Relaxed point defects in LiScTe2 (P-3m1)

Each is one defect in a periodic cell, named by the atoms that it adds and removes. Nearby atoms may have rearranged, and its site needn't be the most stable one. Unless it was free, the lattice is the bulk crystal's, which may come from another functional.

One interstitial H atom (HLi3Sc3Te6, net moment 0.5 μB), relaxed in r2SCAN with the lattice free:
13
Lattice="0 -0.0001 7.1755 6.1026 3.5233 0.0001 -6.1026 3.5233 0" pbc="T T T"
Li -1.956 3.463 0.012
Li 2.033 3.6 0.012
Li -0.08 6.986 0.012
Te -0.109 2.397 1.878
Te 2.033 5.732 1.878
Te -1.926 5.92 1.878
H -4.069 4.683 3.151
Sc 2.033 3.281 3.628
Sc -5.906 3.622 3.628
Sc -2.232 3.622 3.628
Te -0.001 4.683 5.29
Te 4.068 4.683 5.29
Te -4.069 4.683 5.714
